Relaxed structures: amorphous Ta58Si25Hf17 oxide

A learned potential made each cell by melting and quenching, and DFT then relaxed it at 0 K.

A cell of the glass, with its volume free (Hf5O71Si8Ta18), relaxed in r2SCAN+rVV10:
102
Lattice="11.4067 0 0 0 11.4067 0 0 0 11.4067" pbc="T T T"
O 1.705 1.514 0.1
O 7.589 9.822 0.066
O 4.846 5.973 0.207
O 4.647 1.809 0.401
Ta 0.966 6.011 0.623
O 9.959 2.259 0.722
O 8.846 4.98 0.82
O 2.564 7.192 0.985
O 10.98 7.569 1.018
O 0.276 4.297 1.062
Ta 4.832 9.92 1.208
O 8.611 0.232 1.302
O 6.33 4.465 1.34
O 8.472 7.708 1.394
Ta 2.84 1.605 1.548
O 3.546 11.258 1.528
O 6.02 8.253 1.562
O 3.349 3.403 1.714
Si 9.323 1.527 2.014
Ta 5.622 6.424 1.994
Ta 7.871 9.423 2.029
O 6.222 10.71 2.073
O 9.806 9.701 2.194
Si 10.938 8.577 2.363
O 1.053 9.02 2.575
O 3.828 9.067 2.583
O 8.223 2.44 2.71
Hf 8.005 4.439 2.822
O 1.052 6.215 2.754
Ta 2.544 7.757 2.912
O 10.493 1.093 3.055
O 1.795 1.401 3.121
O 7.109 6.246 3.055
O 4.131 6.444 3.058
O 9.983 4.739 3.29
O 10.437 7.717 3.683
O 7.548 9.276 3.887
Ta 10.986 6.006 4.179
Ta 0.377 1.533 4.382
O 7.06 4.194 4.561
O 2.345 7.881 4.752
O 1.192 3.189 5
O 0.733 0.133 5.548
O 10.25 2.279 5.45
O 8.718 11.276 5.514
O 0.924 5.836 5.619
O 9.712 5.894 5.632
Hf 7.468 9.685 5.838
O 6.943 2.046 6.043
Si 6.866 3.686 6.041
O 4.311 6.724 6.214
Ta 8.749 1.526 6.26
O 5.789 10.565 6.333
Hf 2.411 7.133 6.568
O 7.541 7.912 6.646
O 3.194 11.398 6.637
Ta 1.148 4.044 6.693
O 5.555 4.149 6.848
O 8.314 3.949 6.866
Si 9.444 5.157 7.042
O 1.641 8.965 7.145
Ta 1.421 10.765 7.223
O 2.597 5.071 7.295
Si 4.618 11.062 7.327
O 10.859 4.415 7.445
O 1.55 2.484 7.69
Ta 4.769 5.675 7.723
O 8.516 9.788 7.882
O 11.017 10.718 7.913
O 9.044 0.999 8.019
O 9.03 6.231 8.144
O 5.183 0.845 8.325
O 6.346 6.385 8.293
O 4.215 9.862 8.367
O 3.482 7.255 8.511
Ta 7.841 7.751 8.518
Si 9.536 10.898 8.517
O 1.84 0.122 8.994
O 6.412 8.823 9.277
O 4.135 5.12 9.49
Ta 1.78 1.902 9.553
Si 5.008 9.45 9.695
O 3.515 2.532 9.773
O 0.207 2.961 9.889
O 9.336 8.215 9.864
O 8.818 3.744 9.974
Ta 5.467 1.415 10.13
O 9.519 11.059 10.138
O 5.958 3.302 10.16
O 1.435 7 10.259
O 7.627 6.524 10.413
Ta 3.272 6.759 10.373
O 7.261 0.948 10.511
O 10.744 5.742 10.705
O 5.087 10.814 10.67
O 4.212 8.565 10.828
Hf 7.323 4.635 10.875
Ta 10.393 3.756 11.076
Si 8.26 11.236 11.143
O 2.447 4.976 11.225
Ta 9.334 7.017 11.273
Hf 4.228 3.964 11.373

A cell of the glass, with its volume free (Hf5O71Si8Ta18), relaxed in r2SCAN+rVV10:
102
Lattice="11.5161 0 0 0 11.5161 0 0 0 11.5161" pbc="T T T"
Ta 6.33 3.59 0.009
Ta 0.675 4.313 0.008
O 6.657 11.253 0.108
O 7.861 4.5 0.335
O 0.599 10.108 0.484
O 1.505 5.92 0.689
Ta 2.532 10.468 0.771
O 1.003 2.711 0.953
O 10.628 4.659 1.016
O 6.387 2.125 1.146
Hf 9.205 5.929 1.216
O 3.568 2.549 1.304
O 5.313 4.634 1.302
Ta 2.964 6.947 1.389
O 10.616 7.437 1.53
O 4.481 10.537 1.506
O 2.106 8.577 1.689
Ta 11.17 9.185 1.812
Ta 6.237 0.361 1.923
Si 2.147 1.979 1.851
O 9.625 10.186 1.897
O 2.013 0.406 2.063
O 4.579 7.681 2.434
Ta 4.046 3.993 2.541
O 3.066 5.575 2.756
O 6.712 10.011 2.874
O 7.861 0.712 2.967
O 8.565 5.979 3.143
Ta 4.887 9.308 3.144
O 5.102 0.945 3.29
O 2.214 2.815 3.313
O 0.387 9.754 3.465
O 3.249 10.151 3.646
Hf 8.662 10.27 3.665
O 9.399 8.404 3.911
O 4.844 3.619 4.082
O 9.929 0.279 4.456
Hf 8.629 1.94 4.495
O 10.045 3.295 4.518
Ta 1.704 10.464 4.634
O 1.274 0.856 4.724
Ta 9.315 6.666 4.727
Si 1.934 2.321 4.907
O 5.181 8.787 4.93
O 6.971 2.685 4.977
O 10.959 5.72 5.011
Hf 5.213 1.814 5.184
O 0.971 3.494 5.52
Si 11.015 4.139 5.486
O 1.894 8.773 5.56
O 3.307 2.18 5.685
O 8.639 10.23 5.742
O 5.786 11.473 5.731
O 8.384 5.379 5.874
O 0.359 10.509 6.292
O 3.074 10.788 6.296
O 9.013 7.734 6.368
Ta 10.254 11.497 6.4
O 8.593 1.307 6.535
Hf 4.983 9.916 6.5
O 11.161 1.54 7.096
O 10.361 4.092 7.072
Si 8.795 4.801 7.315
O 5.731 1.948 7.449
O 6.585 9.125 7.44
Ta 8.439 9.156 7.411
Ta 1.884 9.538 7.353
O 7.833 3.612 7.744
O 3.92 3.896 7.904
O 0.723 8.124 7.879
O 9.672 10.63 7.939
O 3.641 8.932 8.029
O 1.61 5.544 8.06
Ta 7.589 1.736 8.179
O 8.979 5.793 8.548
Ta 10.884 2.55 8.706
O 1.631 10.848 8.733
O 2.843 1.749 8.839
Si 0.999 6.865 8.832
O 7.203 11.474 8.94
Ta 4.645 2.379 8.995
O 4.693 6.514 9.002
O 9.107 8.35 9.004
Ta 3.279 5.193 9.065
O 9.264 1.912 9.22
Si 1.884 0.676 9.572
Si 9.532 6.915 9.588
O 0.444 1.432 9.72
O 11.164 6.683 9.713
O 2.337 7.15 9.72
O 4.866 0.549 9.772
O 6.641 2.474 9.832
Ta 4.191 8.204 9.837
O 11.193 4.001 9.9
O 5.632 9.467 9.964
Si 6.103 11.051 10.114
O 4.74 3.883 10.274
O 2.273 4.32 10.406
O 3.091 9.445 10.801
O 8.857 6.815 11.022
O 2.425 0.407 11.066
O 4.163 7.088 11.486

A cell of the glass, with its volume free (Hf6O71Si7Ta18), relaxed in r2SCAN+rVV10:
102
Lattice="11.1238 0 0 0 11.1238 0 0 0 11.1238" pbc="T T T"
O 10.081 0.944 0.224
O 3.372 10.483 0.238
O 8.449 6.844 0.483
O 6.085 0.222 0.649
Si 6.689 9.814 0.784
O 2.414 4.749 0.856
O 3.565 1.887 1.021
Ta 9.179 5.225 1.001
O 7.509 4.297 1.171
O 5.462 8.929 1.324
O 1.628 8.595 1.536
Ta 3.508 8.99 1.515
O 8.084 9.482 1.517
O 10.582 9.958 1.457
O 10.651 6.432 1.615
Ta 9.545 8.168 1.584
O 3.73 7.069 1.735
O 1.36 0.288 2.062
Ta 10.482 1.221 2.075
O 0.547 2.64 2.085
O 5.009 4.631 2.124
Si 6.435 3.904 2.316
O 6.212 2.311 2.447
Ta 3.249 5.4 2.374
Hf 2.432 1.927 2.648
O 9.105 2.158 2.895
O 9.665 4.678 2.984
O 8.546 7.107 2.978
Ta 1.009 9.734 2.999
O 3.126 9.748 3.132
O 1.687 6.049 3.332
O 10.757 8.31 3.27
O 2.78 3.751 3.52
O 6.155 10.506 3.634
O 10.653 0.022 3.657
O 7.126 4.451 3.711
Hf 10.892 6.198 3.706
O 3.993 1.345 3.806
Ta 5.804 1.189 3.948
Hf 7.192 6.479 4.225
O 5.101 6.464 4.315
Hf 8.961 3.408 4.511
O 1.469 1.882 4.69
O 7.287 2.2 4.871
O 1.276 10.027 4.935
O 0.056 4.42 5.022
O 7.221 8.261 5.069
Ta 1.794 3.775 5.287
Ta 0.162 0.554 5.533
O 9.948 1.832 5.465
O 2.191 7.631 5.5
Ta 6.168 9.738 5.471
O 8.523 5.692 5.55
O 3.071 5.148 5.661
Ta 3.879 6.916 5.708
O 10.693 7.065 5.713
O 4.578 8.796 5.679
O 5.657 0.582 5.872
O 7.922 10.77 5.902
Hf 0.861 8.651 6.542
O 10.451 10.093 6.521
Si 9.454 6.53 6.666
Ta 7.373 1.473 6.774
O 8.464 3.152 6.993
O 1.962 3.237 7.09
O 1.058 0.94 7.163
O 8.768 7.79 7.375
O 4.442 6.73 7.495
O 6.503 9.336 7.506
Hf 8.706 9.812 7.535
O 2.245 9.728 7.632
O 5.959 2.231 7.786
O 9.845 5.38 7.775
O 8.145 0.592 8.195
O 0.35 7.746 8.267
O 5.612 4.648 8.504
Ta 1.486 2.134 8.614
O 10.702 2.517 8.744
Ta 9.363 3.793 8.682
Si 4.86 6 8.895
Si 6.162 3.24 9.027
Ta 5.65 8.904 9.139
O 9.732 10.112 9.25
O 3.167 1.258 9.273
Ta 2.794 10.289 9.293
O 4.86 10.751 9.323
O 7.699 3.401 9.486
O 3.79 8.583 9.522
O 5.909 7.037 9.551
O 1.763 3.723 9.708
O 1.079 0.37 9.766
O 3.599 5.645 9.812
Si 0.529 7.731 9.861
O 1.353 9.151 10.159
O 5.381 2.653 10.307
O 1.149 6.328 10.318
O 6.984 9.403 10.336
Si 2.204 5.103 10.397
O 9.81 4.499 10.516
Ta 10.839 10.427 10.621
O 10.407 8.25 10.818
Ta 4.596 1.032 10.861

A cell of the glass, with its volume free (Hf5O71Si8Ta18), relaxed in r2SCAN+rVV10:
102
Lattice="11.4515 0 0 0 11.4515 0 0 0 11.4515" pbc="T T T"
O 11.016 4.951 0.162
O 3.889 6.875 0.158
O 8.396 10.809 0.602
O 5.705 8.809 0.773
O 2.319 4.832 0.93
O 10.172 7.44 0.919
O 1.05 2.074 0.952
Si 0.923 0.487 1.168
O 10.81 0.062 1.495
Hf 0.636 3.937 1.535
Ta 6.205 1.059 1.821
Hf 4.598 7.575 1.843
O 4.512 0.415 2.042
O 8.179 1.534 2.249
O 5.694 2.846 2.28
O 10.31 3.281 2.292
O 5.679 5.951 2.33
Ta 9.156 11.117 2.312
O 1.836 11.325 2.337
O 2.78 7.428 2.64
O 0.265 6.15 2.716
Ta 10.208 7.562 2.796
O 9.385 9.332 2.849
O 7.029 10.929 2.848
O 8.718 6.437 3.278
O 7.763 3.965 3.373
Ta 5.864 4.404 3.371
Si 1.404 7.157 3.396
O 0.398 8.452 3.429
O 1.266 3.817 3.455
O 4.542 9.562 3.49
Ta 9.14 2.749 3.56
Hf 3.313 11.324 3.621
O 9.844 0.683 3.931
O 4.025 4.596 3.972
O 7.024 8.319 4.212
O 3.013 1.774 4.335
Ta 6.163 10.008 4.438
Ta 2.627 3.536 4.576
O 5.229 0.414 4.716
O 6.479 5.552 4.926
O 1.735 6.652 4.919
O 10.13 3.59 5.038
Ta 7.923 6.832 4.994
O 9.811 7.611 5.078
O 5.801 3.062 5.23
O 8.206 1.912 5.283
O 2.22 10.88 5.337
O 7.489 11.099 5.557
Ta 9.545 0.378 5.859
Ta 6.419 1.363 5.934
O 9.973 10.025 5.993
O 5.497 9.464 6.145
O 11.332 0.944 6.263
O 1.997 4.002 6.285
O 8.625 5.414 6.322
Si 1.82 7.437 6.344
Si 10.371 8.491 6.342
Si 9.855 4.349 6.422
O 3.178 8.272 6.469
O 0.519 8.388 6.503
O 11.138 5.223 6.835
O 4.753 6.076 6.769
O 7.085 7.45 6.791
Ta 1.578 0.159 6.89
Hf 6.088 4.584 6.851
Ta 4.952 7.898 7.075
O 7.038 2.748 7.448
Si 1.153 4.885 7.361
O 5.466 0.688 7.52
O 1.847 6.328 7.536
O 8.836 0.878 7.589
O 2.548 1.621 7.611
O 9.553 8.015 7.628
O 9.586 3.394 7.707
O 4.497 3.647 7.697
O 2.917 10.594 7.998
Si 8.445 2.362 8.172
O 0.424 10.671 8.172
O 7.076 5.321 8.437
Ta 8.235 6.816 8.465
O 1.299 3.966 8.682
Ta 4.108 0.332 8.77
Ta 3.141 3.352 8.876
O 4.905 8.153 8.891
O 9.764 6.15 9.468
O 7.227 10.505 9.49
O 8.287 2.136 9.754
O 7.5 7.831 9.784
O 3.667 1.858 9.901
Ta 0.016 10.377 9.947
O 3.454 4.787 10.041
O 4.698 10.658 10.077
O 9.941 11.381 10.089
O 11.172 8.602 10.226
Hf 5.959 9.079 10.318
Ta 8.062 0.335 10.45
O 1.444 6.547 10.566
Ta 10.991 6.613 10.822
Si 2.776 5.782 11.172
O 1.222 11.152 11.176
O 6.49 1.021 11.441

A cell of the glass, with its volume free (Hf5O71Si8Ta18), relaxed in r2SCAN+rVV10:
102
Lattice="11.367 0 0 0 11.367 0 0 0 11.367" pbc="T T T"
O 3.596 8.592 0.083
Si 7.017 4.955 0.195
O 7.456 1.29 0.336
O 5.434 5.326 0.311
O 10.895 7.921 0.27
Ta 8.001 10.745 0.261
O 10.005 2.582 0.382
O 7.856 6.277 0.682
Ta 1.243 8.906 0.688
O 11.325 10.36 0.862
O 5.239 0.076 0.956
O 0.351 4.585 0.976
O 3.056 4.66 1.041
Hf 4.094 6.762 1.036
O 1.469 2.128 1.107
O 1.958 6.995 1.197
O 7.515 3.802 1.25
O 5.711 7.827 1.416
O 7.904 9.274 1.439
O 9.313 0.339 1.623
Ta 8.594 2.335 1.739
Hf 3.693 10.429 1.664
Ta 7.445 7.459 2.068
Ta 1.451 5.387 2.191
Si 10.683 10.976 2.178
O 1.988 9.386 2.297
O 3.174 0.774 2.573
O 0.2 0.731 3.004
O 3.756 6.181 2.984
O 7.501 1.502 3.073
Ta 1.757 1.838 3.054
O 9.067 7.094 3.099
O 9.721 3.044 3.177
O 1.755 3.755 3.206
O 4.459 9.493 3.224
O 10.333 9.774 3.182
O 0.326 6.502 3.281
O 6.445 6.528 3.478
Si 10.281 6.669 4.078
O 6.287 10.916 4.422
Si 7.374 0.737 4.502
Ta 4.88 6.043 4.497
Si 9.405 3.76 4.62
O 7.832 4.081 4.591
O 10.146 5.183 4.737
O 5.323 4.185 4.82
O 2.213 1.698 4.909
O 8.788 0.076 4.954
Ta 4.867 9.833 5.019
Hf 10.119 9.958 5.1
O 10.269 7.814 5.296
O 4.958 7.889 5.281
O 3.112 5.724 5.403
O 6.694 1.855 5.472
Si 6.637 3.477 5.485
O 3.321 10.645 5.646
O 0.477 10.527 5.761
O 9.677 2.837 5.946
O 7.687 7.376 5.964
Ta 1.813 0.455 6.23
O 0.388 1.621 6.79
O 5.229 6.057 6.79
O 5.897 9.583 6.751
O 6.816 3.872 7.035
O 9.366 9.501 7.029
Si 10.299 2.063 7.249
Ta 3.297 5.507 7.228
Ta 9.123 7.51 7.187
Ta 6.122 7.774 7.166
O 1.695 4.506 7.336
O 10.052 5.898 7.329
O 9.595 0.7 7.844
O 2.642 0.848 7.848
O 2.666 7.081 7.948
Hf 0.01 4.803 8.262
O 7.672 7.573 8.395
O 10.393 3.133 8.492
O 4.255 4.332 8.621
Ta 10.095 10.389 8.616
O 0.522 10.551 8.7
Hf 6.177 3.534 8.828
O 5.101 7.896 8.827
O 10.295 8.255 8.936
O 3.078 9.833 8.88
O 6.454 1.624 9.04
Ta 3.371 8.128 9.508
Ta 2.187 0.092 9.592
O 11.261 5.93 9.835
O 7.353 4.537 10.041
O 3.83 0.842 10.126
O 0.797 1.375 10.054
O 1.816 3.85 10.109
Si 11.198 7.508 10.11
O 1.356 8.165 10.052
O 9.346 10.508 10.331
O 3.485 6.227 10.377
O 6.623 10.647 10.382
Ta 3.592 4.329 10.644
Ta 5.623 1.017 10.683
O 5.034 2.979 10.752
Ta 0.425 2.854 11.205
O 2.233 10.578 11.349
